Relaxed crystal structures

Na2Mg(CO3)2 (R-3), relaxed in PBE:
{"group": "R-3", "cell": {"a": 4.992, "c": 16.668}, "sites": [["Na", "6c", 0, 0, 0.2011], ["Mg", "3a", 0, 0, 0], ["C", "6c", 0, 0, 0.409], ["O", "18f", 0.0443, 0.4532, 0.2564]]}

Mg2MoO4Br2 (P42/mmc), relaxed in PBE:
{"group": "P4_2/mmc", "cell": {"a": 8.595, "c": 10.317}, "sites": [["Mg", "4j", 0.305, 0, 0], ["Mo", "2e", 0, 0, 0.25], ["Br", "4k", 0.222, 0.5, 0.5], ["O", "8o", 0, 0.168, 0.6506]]}
